Relaxed structures from a DFT study of Mn substituting for Al at the coincidence interface of RuAl(110) with Ti-terminated TiN(111)

They can include metastable forms and reference structures, such as a clean host or a free molecule. Learned potentials proposed many of the starting structures, and made any amorphous part.

A periodic cell (Al77MnN63Ru78Ti84, net moment 2.5 μB), relaxed in r2SCAN with the first 68 atoms held:
303
Lattice="-2.9827 8.4365 0 -17.8964 -4.2182 0 0.049 0.2962 22.4024" pbc="T T T"
N -12.57 -0.913 18.349
N -15.535 -0.338 18.343
N -14.607 4.693 18.337
N -14.542 -3.151 18.364
N -17.485 -2.55 18.403
N -9.612 -1.518 18.416
N -18.515 0.248 18.357
N -7.617 0.705 18.439
N -10.617 1.309 18.4
N -13.598 1.882 18.378
N -16.556 2.457 18.387
N -19.497 3.048 18.406
N -8.658 3.514 18.415
N -11.647 4.104 18.364
N -3.623 5.074 18.389
N -6.622 5.694 18.447
N -4.571 7.875 18.431
N -4.587 0.071 18.464
N -2.596 2.283 18.455
N -5.631 2.909 18.454
N -9.627 6.313 18.472
Ti -12.896 -2.577 19.523
Ti -15.791 -1.997 19.533
Ti -11.995 2.434 19.497
Ti -0.883 2.808 19.515
Ti -14.958 3.036 19.514
Ti -12.997 5.222 19.54
Ti -4.922 6.165 19.546
Ti -7.98 -0.923 19.558
Ti -10.929 -0.317 19.562
Ti -13.887 0.222 19.587
Ti -2.849 0.608 19.623
Ti -16.855 0.752 19.596
Ti -5.904 1.201 19.615
Ti -8.972 1.828 19.593
Ti -3.946 3.429 19.582
Ti -17.883 3.623 19.553
Ti -7.011 4.033 19.61
Ti -10.038 4.619 19.611
Ti -1.94 5.539 19.564
Ti -7.95 6.827 19.589
Ti -2.895 8.449 19.572
Ru -15.34 4.634 21.64
Ru -18.453 4.808 21.649
Ru -12.335 0.42 21.672
Ru -9.36 0.365 21.673
Ru -15.378 0.53 21.69
Ru -18.414 0.641 21.697
Ru -0.652 0.641 21.748
Ru -12.19 4.625 21.726
Ru -3.452 4.836 21.716
Ru -6.486 0.363 21.788
Ru -9.165 4.659 21.817
Ru -6.302 4.822 21.774
Al -10.859 -1.746 21.929
Al -13.932 -1.593 21.899
Al -17.003 -1.483 21.92
Ru -3.638 0.549 21.852
Al -13.752 2.548 21.922
Al -10.732 2.527 21.921
Al -16.845 2.63 21.941
Al -7.798 2.546 21.99
Al -4.996 2.647 22.024
Al -2.088 2.718 21.974
Al -19.919 2.755 21.967
Al -10.791 6.669 22.092
Al -4.99 6.977 22.1
Al -7.888 6.814 22.215
Al -16.954 -3.95 1.534
Ru -15.447 -1.878 1.531
Ru -12.425 -1.934 1.523
Al -16.936 0.248 1.509
Al -13.91 0.189 1.495
Al -10.908 0.156 1.509
Ru -15.398 2.31 1.542
Al -16.918 4.436 1.494
Al -13.889 4.381 1.506
Al -2.031 4.486 1.544
Ru -9.427 -1.961 1.597
Ru -18.447 -1.839 1.581
Al -7.957 0.176 1.601
Al -2.046 0.27 1.623
Ru -12.385 2.271 1.556
Ru -9.415 2.279 1.599
Ru -6.463 2.313 1.645
Ru -18.426 2.365 1.561
Ru -3.512 2.356 1.633
Al -10.885 4.366 1.599
Al -4.967 4.454 1.622
Ru -3.509 6.601 1.638
Al -5.017 0.22 1.677
Al -7.903 4.406 1.663
Ru -9.441 6.495 1.735
Ru -6.461 6.567 1.74
Al -13.924 -1.902 3.638
Ru -18.421 0.229 3.646
Ru -15.425 0.206 3.613
Ru -12.419 0.192 3.619
Ru -18.407 4.447 3.639
Ru -15.412 4.426 3.625
Al -16.932 -1.887 3.663
Al -10.928 -1.913 3.668
Ru -9.442 0.197 3.672
Ru -6.477 0.205 3.746
Ru -0.512 0.232 3.692
Al -19.893 2.339 3.723
Al -16.916 2.326 3.661
Al -13.92 2.308 3.658
Al -10.926 2.306 3.705
Al -2.009 2.334 3.739
Ru -12.429 4.405 3.665
Ru -9.442 4.415 3.733
Ru -3.488 4.447 3.709
Ru -3.494 0.225 3.753
Al -7.953 2.315 3.762
Al -4.98 2.327 3.779
Ru -6.456 4.434 3.752
Al -10.956 6.524 3.778
Al -7.958 6.539 3.838
Al -4.965 6.552 3.809
Al -16.924 0.199 5.702
Al -13.93 0.207 5.678
Al -10.93 0.223 5.728
Al -16.908 4.423 5.736
Al -13.928 4.431 5.746
Ru -18.388 -1.918 5.815
Ru -15.4 -1.913 5.768
Ru -12.432 -1.896 5.774
Ru -9.468 -1.883 5.833
Al -7.968 0.224 5.828
Al -1.981 0.205 5.835
Ru -18.401 2.307 5.808
Ru -15.431 2.317 5.769
Ru -12.443 2.329 5.781
Ru -9.456 2.343 5.845
Al -19.879 4.418 5.773
Al -10.963 4.443 5.806
Al -1.992 4.412 5.792
Al -4.98 0.216 5.868
Ru -6.474 2.33 5.893
Ru -3.482 2.31 5.879
Al -7.97 4.442 5.853
Al -4.969 4.427 5.852
Ru -6.463 6.541 5.907
Ru -3.468 6.524 5.868
Ru -9.469 6.554 5.897
Mn -13.886 -1.896 7.836
Ru -15.427 0.181 7.767
Ru -12.443 0.248 7.771
Al -13.977 2.333 7.849
Al -16.858 -1.953 7.888
Al -10.948 -1.86 7.911
Ru -18.374 0.153 7.874
Ru -0.454 0.153 7.926
Ru -9.48 0.278 7.907
Al -16.925 2.308 7.895
Al -10.994 2.397 7.915
Ru -18.371 4.407 7.879
Ru -15.423 4.447 7.859
Ru -12.479 4.469 7.912
Ru -6.483 0.249 7.985
Ru -3.455 0.192 7.979
Al -19.86 2.258 7.97
Al -4.97 2.313 8.024
Al -1.948 2.265 7.978
Al -7.999 2.371 8.006
Ru -6.489 4.442 7.969
Ru -3.462 4.385 7.953
Ru -9.502 4.482 7.956
Al -4.95 6.504 8.006
Al -10.983 6.594 8
Al -7.978 6.565 8.02
Al -13.949 0.222 9.694
Al -16.85 0.075 9.814
Al -11.046 0.379 9.821
Al -19.751 4.327 9.941
Al -1.918 4.291 9.946
Al -16.837 4.415 9.888
Al -14.038 4.5 9.924
Al -1.85 0.095 9.995
Al -4.924 0.203 10.016
Al -8 0.356 9.982
Al -4.996 4.417 9.973
Al -11.108 4.52 9.991
Al -8.085 4.5 9.991
Ru -15.236 -1.935 10.065
Ru -12.369 -1.756 10.118
Ru -15.533 2.227 10.137
Ru -12.672 2.383 10.094
Ru -18.202 -2.028 10.168
Ru -9.5 -1.753 10.241
Ru -18.385 2.212 10.198
Ru -9.647 2.423 10.188
Ru -3.423 6.404 10.218
Ru -6.46 6.517 10.224
Ru -9.505 6.627 10.242
Ru -3.386 2.24 10.266
Ru -6.501 2.412 10.273
Ti -12.948 -2.586 12.301
Ti -16.001 -1.993 12.304
Ti -13.884 0.226 12.32
Ti -11.799 2.436 12.303
Ti -1.044 2.823 12.343
Ti -14.824 3.02 12.302
Ti -17.892 3.624 12.33
Ti -12.865 5.227 12.32
Ti -2 5.733 12.349
Ti -4.983 6.302 12.319
Ti -7.95 6.832 12.327
Ti -7.923 -1.064 12.352
Ti -10.871 -0.456 12.357
Ti -3.063 0.614 12.381
Ti -16.914 0.888 12.365
Ti -5.956 1.196 12.392
Ti -8.838 1.833 12.375
Ti -3.953 3.43 12.361
Ti -6.879 4.019 12.4
Ti -9.842 4.621 12.415
Ti -3.058 8.464 12.401
N -12.209 0.741 13.441
N -11.237 -2.086 13.474
N -14.265 -1.452 13.451
N -17.266 -0.821 13.484
N -9.241 0.136 13.498
N -1.369 1.168 13.512
N -15.213 1.359 13.466
N -18.214 1.979 13.524
N -10.189 2.951 13.549
N -13.179 3.54 13.497
N -2.339 4.007 13.508
N -16.206 4.143 13.459
N -5.281 4.597 13.527
N -19.241 4.769 13.462
N -8.239 5.173 13.536
N -11.219 5.746 13.513
N -6.284 -0.47 13.565
N -4.311 1.769 13.55
N -7.229 2.362 13.577
N -3.322 6.806 13.558
N -6.302 7.392 13.572
Ti -14.586 -3.138 14.643
Ti -17.563 -2.522 14.69
Ti -9.574 -1.546 14.699
Ti -12.573 -0.932 14.673
Ti -15.571 -0.322 14.669
Ti -18.567 0.299 14.701
Ti -7.613 0.676 14.743
Ti -10.568 1.275 14.691
Ti -13.541 1.861 14.654
Ti -2.643 2.296 14.721
Ti -16.533 2.49 14.675
Ti -19.524 3.113 14.707
Ti -11.565 4.093 14.723
Ti -14.566 4.698 14.672
Ti -3.64 5.133 14.716
Ti -6.615 5.71 14.725
Ti -9.576 6.296 14.731
Ti -4.632 7.93 14.748
Ti -4.642 0.084 14.77
Ti -5.606 2.893 14.759
Ti -8.571 3.498 14.765
N -12.905 -2.606 15.907
N -15.883 -2.005 15.922
N -10.921 -0.391 15.934
N -13.901 0.206 15.909
N -16.88 0.806 15.927
N -11.912 2.414 15.933
N -14.894 3.012 15.914
N -17.873 3.624 15.931
N -12.909 5.234 15.935
N -7.933 -0.99 15.98
N -2.971 0.623 15.993
N -5.948 1.224 16.007
N -8.928 1.82 15.978
N -0.977 2.822 15.955
N -3.963 3.43 15.983
N -6.943 4.042 15.999
N -9.925 4.641 15.98
N -1.97 5.636 15.957
N -4.957 6.248 15.988
N -7.935 6.849 16.005
N -2.964 8.45 15.96
Ti -14.213 -1.466 17.144
Ti -13.266 3.557 17.148
Ti -11.24 -2.058 17.171
Ti -17.205 -0.876 17.168
Ti -6.282 -0.45 17.241
Ti -9.281 0.164 17.214
Ti -12.26 0.759 17.182
Ti -1.291 1.14 17.228
Ti -15.221 1.345 17.189
Ti -18.197 1.921 17.197
Ti -7.271 2.356 17.241
Ti -10.272 2.962 17.19
Ti -2.313 3.941 17.207
Ti -16.231 4.162 17.155
Ti -5.304 4.564 17.237
Ti -19.194 4.759 17.194
Ti -11.268 5.78 17.224
Ti -3.27 6.754 17.214
Ti -6.265 7.377 17.246
Ti -4.267 1.754 17.272
Ti -8.296 5.193 17.258

A periodic cell (Al77MnN63Ru78Ti84, net moment 2.5 μB), relaxed in r2SCAN with the first 68 atoms held:
303
Lattice="-2.9827 8.4365 0 -17.8964 -4.2182 0 0.049 0.2962 22.4024" pbc="T T T"
N -12.57 -0.913 18.349
N -15.535 -0.338 18.343
N -14.607 4.693 18.337
N -14.542 -3.151 18.364
N -17.485 -2.55 18.403
N -9.612 -1.518 18.416
N -18.515 0.248 18.357
N -7.617 0.705 18.439
N -10.617 1.309 18.4
N -13.598 1.882 18.378
N -16.556 2.457 18.387
N -19.497 3.048 18.406
N -8.658 3.514 18.415
N -11.647 4.104 18.364
N -3.623 5.074 18.389
N -6.622 5.694 18.447
N -4.571 7.875 18.431
N -4.587 0.071 18.464
N -2.596 2.283 18.455
N -5.631 2.909 18.454
N -9.627 6.313 18.472
Ti -12.896 -2.577 19.523
Ti -15.791 -1.997 19.533
Ti -11.995 2.434 19.497
Ti -0.883 2.808 19.515
Ti -14.958 3.036 19.514
Ti -12.997 5.222 19.54
Ti -4.922 6.165 19.546
Ti -7.98 -0.923 19.558
Ti -10.929 -0.317 19.562
Ti -13.887 0.222 19.587
Ti -2.849 0.608 19.623
Ti -16.855 0.752 19.596
Ti -5.904 1.201 19.615
Ti -8.972 1.828 19.593
Ti -3.946 3.429 19.582
Ti -17.883 3.623 19.553
Ti -7.011 4.033 19.61
Ti -10.038 4.619 19.611
Ti -1.94 5.539 19.564
Ti -7.95 6.827 19.589
Ti -2.895 8.449 19.572
Ru -15.34 4.634 21.64
Ru -18.453 4.808 21.649
Ru -12.335 0.42 21.672
Ru -9.36 0.365 21.673
Ru -15.378 0.53 21.69
Ru -18.414 0.641 21.697
Ru -0.652 0.641 21.748
Ru -12.19 4.625 21.726
Ru -3.452 4.836 21.716
Ru -6.486 0.363 21.788
Ru -9.165 4.659 21.817
Ru -6.302 4.822 21.774
Al -10.859 -1.746 21.929
Al -13.932 -1.593 21.899
Al -17.003 -1.483 21.92
Ru -3.638 0.549 21.852
Al -13.752 2.548 21.922
Al -10.732 2.527 21.921
Al -16.845 2.63 21.941
Al -7.798 2.546 21.99
Al -4.996 2.647 22.024
Al -2.088 2.718 21.974
Al -19.919 2.755 21.967
Al -10.791 6.669 22.092
Al -4.99 6.977 22.1
Al -7.888 6.814 22.215
Al -16.955 -3.952 1.534
Ru -15.447 -1.88 1.534
Ru -12.424 -1.936 1.526
Al -16.934 0.246 1.506
Al -13.91 0.187 1.49
Al -10.907 0.156 1.508
Ru -15.398 2.308 1.542
Al -16.917 4.434 1.488
Al -13.888 4.38 1.505
Al -2.032 4.484 1.543
Ru -9.428 -1.963 1.601
Ru -18.443 -1.841 1.587
Al -7.956 0.174 1.602
Al -2.045 0.269 1.623
Ru -12.384 2.271 1.556
Ru -9.415 2.278 1.6
Ru -6.464 2.312 1.646
Ru -18.425 2.362 1.56
Ru -3.511 2.355 1.633
Al -10.884 4.366 1.6
Al -4.969 4.452 1.624
Ru -3.509 6.6 1.639
Al -5.017 0.219 1.677
Al -7.903 4.406 1.665
Ru -9.44 6.493 1.734
Ru -6.46 6.567 1.74
Al -13.924 -1.905 3.644
Ru -18.419 0.223 3.645
Ru -15.422 0.208 3.607
Ru -12.42 0.194 3.611
Ru -18.404 4.438 3.633
Ru -15.413 4.417 3.619
Al -16.92 -1.891 3.68
Al -10.937 -1.915 3.681
Ru -9.442 0.193 3.672
Ru -6.476 0.204 3.746
Ru -0.51 0.231 3.695
Al -19.893 2.335 3.723
Al -16.917 2.321 3.66
Al -13.916 2.307 3.659
Al -10.924 2.306 3.708
Al -2.01 2.331 3.742
Ru -12.429 4.406 3.666
Ru -9.441 4.412 3.737
Ru -3.487 4.445 3.71
Ru -3.493 0.224 3.753
Al -7.953 2.313 3.766
Al -4.981 2.325 3.782
Ru -6.456 4.43 3.756
Al -10.953 6.523 3.78
Al -7.956 6.536 3.837
Al -4.965 6.55 3.81
Al -16.92 0.194 5.705
Al -13.925 0.208 5.678
Al -10.936 0.221 5.724
Al -16.906 4.419 5.733
Ru -18.393 -1.923 5.821
Ru -15.408 -1.915 5.76
Ru -12.427 -1.896 5.763
Ru -9.46 -1.88 5.836
Al -7.965 0.222 5.825
Al -1.985 0.199 5.838
Ru -18.397 2.3 5.804
Ru -15.429 2.312 5.76
Ru -12.444 2.333 5.781
Al -19.875 4.415 5.773
Al -13.93 4.433 5.75
Al -10.958 4.44 5.809
Al -1.99 4.409 5.792
Al -4.975 0.214 5.864
Ru -9.455 2.335 5.856
Ru -6.473 2.322 5.904
Ru -3.482 2.308 5.882
Al -7.972 4.44 5.858
Al -4.969 4.422 5.854
Ru -6.463 6.537 5.908
Ru -3.465 6.522 5.868
Ru -9.464 6.557 5.902
Al -13.882 -1.909 7.835
Ru -15.422 0.176 7.775
Ru -12.432 0.251 7.781
Al -13.983 2.336 7.848
Al -16.856 -1.961 7.891
Al -10.945 -1.868 7.901
Ru -18.375 0.145 7.877
Ru -0.461 0.15 7.928
Ru -9.453 0.271 7.919
Al -16.916 2.29 7.892
Al -10.999 2.381 7.913
Ru -18.373 4.39 7.881
Ru -15.422 4.432 7.866
Ru -12.473 4.465 7.913
Ru -6.501 0.248 8.006
Ru -3.468 0.191 7.984
Al -19.852 2.262 7.971
Al -4.968 2.313 8.024
Al -1.951 2.26 7.981
Al -8 2.372 8.018
Ru -6.486 4.441 7.975
Ru -3.459 4.386 7.952
Ru -9.503 4.475 7.967
Al -4.951 6.504 8.006
Al -10.979 6.583 7.997
Al -7.98 6.56 8.018
Al -13.94 0.224 9.698
Al -16.843 0.059 9.82
Al -11.026 0.379 9.827
Al -19.745 4.324 9.942
Al -1.919 4.288 9.949
Al -16.835 4.392 9.892
Al -14.038 4.485 9.924
Al -1.853 0.091 9.996
Al -4.934 0.202 10.03
Mn -8.002 0.348 10.048
Al -4.985 4.421 9.973
Al -11.116 4.519 9.998
Al -8.08 4.498 9.994
Ru -15.207 -1.947 10.064
Ru -12.353 -1.76 10.125
Ru -15.53 2.215 10.142
Ru -12.666 2.378 10.093
Ru -18.204 -2.037 10.168
Ru -9.494 -1.756 10.2
Ru -18.381 2.204 10.2
Ru -9.64 2.428 10.175
Ru -3.421 6.405 10.217
Ru -6.461 6.516 10.224
Ru -9.513 6.628 10.228
Ru -3.389 2.239 10.265
Ru -6.508 2.416 10.264
Ti -12.954 -2.582 12.296
Ti -16.006 -1.988 12.291
Ti -7.92 -1.057 12.349
Ti -13.89 0.23 12.323
Ti -11.793 2.436 12.299
Ti -1.044 2.827 12.344
Ti -14.828 3.023 12.304
Ti -17.894 3.629 12.333
Ti -12.864 5.229 12.32
Ti -2.001 5.736 12.349
Ti -4.983 6.305 12.319
Ti -7.951 6.832 12.325
Ti -10.872 -0.454 12.355
Ti -3.063 0.616 12.381
Ti -16.916 0.894 12.368
Ti -5.959 1.203 12.39
Ti -8.834 1.826 12.37
Ti -3.956 3.432 12.363
Ti -6.877 4.021 12.399
Ti -9.843 4.621 12.415
Ti -3.06 8.467 12.4
N -12.21 0.742 13.44
N -16.26 -3.662 13.46
N -11.238 -2.085 13.472
N -14.268 -1.45 13.45
N -17.267 -0.818 13.484
N -9.238 0.136 13.499
N -1.37 1.17 13.512
N -15.214 1.362 13.468
N -18.215 1.982 13.526
N -10.188 2.952 13.546
N -13.178 3.541 13.494
N -2.34 4.009 13.508
N -16.207 4.149 13.459
N -5.281 4.599 13.527
N -8.239 5.173 13.534
N -11.221 5.748 13.505
N -6.286 -0.467 13.559
N -4.311 1.769 13.551
N -7.233 2.362 13.575
N -3.323 6.808 13.558
N -6.305 7.394 13.571
Ti -14.587 -3.134 14.642
Ti -17.564 -2.52 14.687
Ti -9.572 -1.545 14.699
Ti -12.572 -0.93 14.671
Ti -15.572 -0.32 14.668
Ti -18.568 0.302 14.702
Ti -7.615 0.675 14.745
Ti -10.569 1.277 14.691
Ti -13.54 1.864 14.654
Ti -2.645 2.298 14.721
Ti -16.533 2.492 14.677
Ti -19.526 3.116 14.707
Ti -11.564 4.098 14.72
Ti -14.568 4.701 14.671
Ti -3.64 5.134 14.716
Ti -6.616 5.711 14.724
Ti -9.58 6.295 14.728
Ti -4.633 7.932 14.748
Ti -4.643 0.084 14.77
Ti -5.607 2.894 14.759
Ti -8.57 3.498 14.762
N -12.906 -2.605 15.907
N -15.884 -2.003 15.922
N -10.92 -0.391 15.933
N -13.901 0.208 15.908
N -16.88 0.807 15.927
N -11.911 2.414 15.931
N -14.893 3.014 15.914
N -17.874 3.626 15.931
N -12.909 5.235 15.934
N -7.933 -0.991 15.98
N -2.972 0.624 15.992
N -5.948 1.225 16.007
N -8.929 1.822 15.978
N -0.977 2.823 15.955
N -3.964 3.431 15.983
N -6.944 4.043 15.999
N -9.926 4.641 15.98
N -1.971 5.638 15.957
N -4.958 6.249 15.987
N -7.936 6.849 16.004
N -2.965 8.452 15.96
Ti -14.213 -1.465 17.144
Ti -13.265 3.556 17.148
Ti -11.24 -2.057 17.169
Ti -17.206 -0.875 17.168
Ti -6.282 -0.45 17.24
Ti -9.281 0.165 17.214
Ti -12.261 0.759 17.182
Ti -1.291 1.14 17.228
Ti -15.221 1.346 17.189
Ti -18.197 1.922 17.198
Ti -7.271 2.356 17.241
Ti -10.273 2.963 17.19
Ti -2.313 3.941 17.208
Ti -16.231 4.163 17.155
Ti -5.304 4.564 17.237
Ti -19.194 4.759 17.193
Ti -11.268 5.781 17.224
Ti -3.27 6.755 17.213
Ti -6.265 7.378 17.247
Ti -4.268 1.754 17.271
Ti -8.297 5.194 17.257

A periodic cell (Al77MnN63Ru78Ti84, net moment 2.8 μB), relaxed in r2SCAN with the first 68 atoms held:
303
Lattice="-2.9827 8.4365 0 -17.8964 -4.2182 0 0.049 0.2962 22.4024" pbc="T T T"
N -12.57 -0.913 18.349
N -15.535 -0.338 18.343
N -14.607 4.693 18.337
N -14.542 -3.151 18.364
N -17.485 -2.55 18.403
N -9.612 -1.518 18.416
N -18.515 0.248 18.357
N -7.617 0.705 18.439
N -10.617 1.309 18.4
N -13.598 1.882 18.378
N -16.556 2.457 18.387
N -19.497 3.048 18.406
N -8.658 3.514 18.415
N -11.647 4.104 18.364
N -3.623 5.074 18.389
N -6.622 5.694 18.447
N -4.571 7.875 18.431
N -4.587 0.071 18.464
N -2.596 2.283 18.455
N -5.631 2.909 18.454
N -9.627 6.313 18.472
Ti -12.896 -2.577 19.523
Ti -15.791 -1.997 19.533
Ti -11.995 2.434 19.497
Ti -0.883 2.808 19.515
Ti -14.958 3.036 19.514
Ti -12.997 5.222 19.54
Ti -4.922 6.165 19.546
Ti -7.98 -0.923 19.558
Ti -10.929 -0.317 19.562
Ti -13.887 0.222 19.587
Ti -2.849 0.608 19.623
Ti -16.855 0.752 19.596
Ti -5.904 1.201 19.615
Ti -8.972 1.828 19.593
Ti -3.946 3.429 19.582
Ti -17.883 3.623 19.553
Ti -7.011 4.033 19.61
Ti -10.038 4.619 19.611
Ti -1.94 5.539 19.564
Ti -7.95 6.827 19.589
Ti -2.895 8.449 19.572
Ru -15.34 4.634 21.64
Ru -18.453 4.808 21.649
Ru -12.335 0.42 21.672
Ru -9.36 0.365 21.673
Ru -15.378 0.53 21.69
Ru -18.414 0.641 21.697
Ru -0.652 0.641 21.748
Ru -12.19 4.625 21.726
Ru -3.452 4.836 21.716
Ru -6.486 0.363 21.788
Ru -9.165 4.659 21.817
Ru -6.302 4.822 21.774
Al -10.859 -1.746 21.929
Al -13.932 -1.593 21.899
Al -17.003 -1.483 21.92
Ru -3.638 0.549 21.852
Al -13.752 2.548 21.922
Al -10.732 2.527 21.921
Al -16.845 2.63 21.941
Al -7.798 2.546 21.99
Al -4.996 2.647 22.024
Al -2.088 2.718 21.974
Al -19.919 2.755 21.967
Al -10.791 6.669 22.092
Al -4.99 6.977 22.1
Al -7.888 6.814 22.215
Al -16.952 -3.952 1.535
Ru -15.446 -1.88 1.534
Ru -12.424 -1.935 1.527
Al -16.935 0.246 1.506
Al -13.909 0.187 1.493
Al -10.908 0.156 1.509
Ru -15.398 2.308 1.542
Al -16.916 4.435 1.491
Al -13.89 4.38 1.506
Al -2.032 4.484 1.542
Ru -9.43 -1.962 1.603
Ru -18.444 -1.841 1.587
Al -7.957 0.174 1.6
Al -2.046 0.269 1.624
Ru -12.385 2.272 1.556
Ru -9.415 2.279 1.6
Ru -6.463 2.312 1.645
Ru -18.425 2.362 1.561
Ru -3.511 2.356 1.633
Al -10.887 4.365 1.6
Al -4.967 4.453 1.623
Ru -3.508 6.6 1.639
Al -5.017 0.219 1.678
Al -7.902 4.405 1.663
Ru -9.441 6.493 1.735
Ru -6.461 6.566 1.74
Al -13.924 -1.904 3.649
Ru -18.421 0.224 3.643
Ru -15.424 0.208 3.605
Ru -12.419 0.195 3.613
Ru -18.403 4.441 3.636
Ru -15.413 4.418 3.623
Al -16.919 -1.891 3.681
Al -10.938 -1.916 3.686
Ru -9.441 0.194 3.672
Ru -6.478 0.204 3.747
Ru -0.511 0.231 3.694
Al -19.893 2.337 3.723
Al -16.916 2.323 3.663
Al -13.918 2.306 3.663
Al -10.926 2.306 3.708
Al -2.01 2.33 3.742
Ru -12.43 4.402 3.669
Ru -9.441 4.413 3.733
Ru -3.486 4.445 3.711
Ru -3.494 0.223 3.754
Al -7.953 2.314 3.762
Al -4.98 2.326 3.78
Ru -6.455 4.433 3.753
Al -10.955 6.522 3.779
Al -7.957 6.538 3.838
Al -4.965 6.55 3.81
Al -16.928 0.195 5.698
Al -13.931 0.208 5.667
Al -10.923 0.222 5.724
Al -16.902 4.419 5.734
Ru -18.395 -1.922 5.821
Ru -15.41 -1.906 5.772
Ru -12.427 -1.886 5.776
Ru -9.459 -1.885 5.838
Al -7.97 0.224 5.832
Al -1.984 0.2 5.835
Ru -18.399 2.301 5.804
Ru -15.43 2.305 5.772
Ru -12.446 2.323 5.79
Ru -9.456 2.342 5.847
Al -19.876 4.417 5.772
Al -13.936 4.434 5.751
Al -10.962 4.438 5.805
Al -1.988 4.41 5.796
Al -4.981 0.214 5.87
Ru -6.473 2.329 5.894
Ru -3.482 2.308 5.881
Al -7.969 4.44 5.854
Al -4.968 4.424 5.855
Ru -6.463 6.538 5.908
Ru -3.465 6.522 5.869
Ru -9.468 6.552 5.899
Al -13.889 -1.924 7.844
Ru -15.402 0.18 7.79
Ru -12.469 0.25 7.788
Al -16.86 -1.963 7.891
Al -10.944 -1.867 7.908
Ru -18.359 0.145 7.881
Ru -0.46 0.147 7.926
Ru -9.491 0.274 7.913
Al -16.918 2.294 7.89
Al -13.982 2.355 7.858
Al -11 2.384 7.913
Ru -18.376 4.386 7.881
Ru -15.423 4.435 7.874
Ru -12.468 4.472 7.914
Ru -6.484 0.248 7.989
Ru -3.457 0.19 7.981
Al -19.851 2.255 7.971
Al -4.969 2.312 8.025
Al -1.946 2.263 7.981
Al -8.001 2.366 8.007
Ru -6.488 4.439 7.971
Ru -3.456 4.383 7.956
Ru -9.502 4.477 7.956
Al -4.95 6.499 8.007
Al -10.98 6.597 8.004
Al -7.978 6.562 8.021
Mn -13.943 0.226 9.732
Al -16.83 0.06 9.834
Al -11.064 0.377 9.832
Al -19.753 4.308 9.941
Al -1.91 4.287 9.949
Al -16.844 4.395 9.892
Al -14.029 4.498 9.921
Al -1.85 0.088 9.997
Al -4.921 0.202 10.018
Al -8.003 0.356 9.985
Al -4.996 4.413 9.973
Al -11.099 4.528 9.993
Al -8.088 4.497 9.992
Ru -15.217 -1.951 10.061
Ru -12.378 -1.765 10.123
Ru -15.523 2.228 10.14
Ru -12.674 2.39 10.097
Ru -18.2 -2.04 10.168
Ru -9.503 -1.751 10.24
Ru -18.371 2.2 10.196
Ru -9.652 2.418 10.185
Ru -3.42 6.397 10.218
Ru -6.46 6.514 10.225
Ru -9.505 6.628 10.243
Ru -3.384 2.24 10.267
Ru -6.501 2.409 10.274
Ti -12.945 -2.588 12.294
Ti -16.002 -1.991 12.295
Ti -13.89 0.227 12.283
Ti -11.8 2.436 12.304
Ti -1.043 2.825 12.344
Ti -14.833 3.026 12.298
Ti -17.894 3.632 12.336
Ti -12.867 5.228 12.32
Ti -2 5.737 12.348
Ti -4.982 6.303 12.32
Ti -7.949 6.833 12.329
Ti -7.921 -1.064 12.354
Ti -10.866 -0.455 12.36
Ti -3.062 0.615 12.381
Ti -16.914 0.895 12.373
Ti -5.956 1.197 12.392
Ti -8.837 1.835 12.374
Ti -3.952 3.431 12.362
Ti -6.878 4.02 12.401
Ti -9.841 4.62 12.418
Ti -3.059 8.468 12.401
N -14.263 -1.449 13.444
N -12.214 0.738 13.433
N -11.239 -2.085 13.472
N -17.266 -0.818 13.482
N -9.24 0.137 13.497
N -1.369 1.17 13.513
N -15.212 1.362 13.464
N -18.216 1.982 13.526
N -10.19 2.952 13.548
N -13.18 3.54 13.494
N -2.339 4.009 13.508
N -16.208 4.147 13.46
N -5.28 4.598 13.527
N -19.244 4.773 13.462
N -8.238 5.173 13.537
N -11.219 5.746 13.514
N -6.283 -0.469 13.565
N -4.311 1.77 13.551
N -7.228 2.363 13.577
N -3.323 6.808 13.558
N -6.302 7.393 13.573
Ti -14.588 -3.136 14.64
Ti -13.542 1.859 14.645
Ti -17.562 -2.519 14.688
Ti -9.574 -1.545 14.699
Ti -12.575 -0.93 14.669
Ti -15.572 -0.321 14.661
Ti -18.568 0.301 14.703
Ti -7.615 0.676 14.742
Ti -10.563 1.279 14.692
Ti -2.643 2.297 14.722
Ti -16.536 2.494 14.678
Ti -19.525 3.116 14.708
Ti -11.565 4.093 14.723
Ti -14.567 4.699 14.672
Ti -3.64 5.133 14.716
Ti -6.615 5.71 14.726
Ti -9.576 6.296 14.733
Ti -4.632 7.931 14.749
Ti -4.642 0.085 14.771
Ti -5.605 2.893 14.76
Ti -8.572 3.499 14.765
N -12.906 -2.604 15.905
N -15.882 -2.003 15.92
N -10.922 -0.391 15.931
N -13.902 0.207 15.905
N -16.879 0.807 15.925
N -11.914 2.413 15.931
N -14.893 3.013 15.913
N -17.874 3.626 15.932
N -12.909 5.235 15.935
N -7.933 -0.99 15.98
N -2.971 0.624 15.993
N -5.948 1.224 16.007
N -8.928 1.821 15.978
N -0.976 2.823 15.955
N -3.963 3.431 15.983
N -6.943 4.042 15.999
N -9.926 4.641 15.98
N -1.97 5.637 15.957
N -4.957 6.249 15.988
N -7.935 6.849 16.006
N -2.964 8.452 15.96
Ti -14.213 -1.465 17.142
Ti -13.266 3.557 17.148
Ti -11.24 -2.057 17.171
Ti -17.205 -0.875 17.168
Ti -6.281 -0.45 17.241
Ti -9.281 0.163 17.213
Ti -12.261 0.759 17.18
Ti -1.29 1.14 17.228
Ti -15.221 1.345 17.187
Ti -18.196 1.922 17.198
Ti -7.271 2.355 17.24
Ti -10.272 2.962 17.189
Ti -2.313 3.941 17.207
Ti -16.231 4.163 17.155
Ti -5.304 4.565 17.238
Ti -19.193 4.759 17.194
Ti -11.268 5.78 17.223
Ti -3.269 6.755 17.214
Ti -6.265 7.377 17.246
Ti -4.267 1.754 17.272
Ti -8.296 5.193 17.258
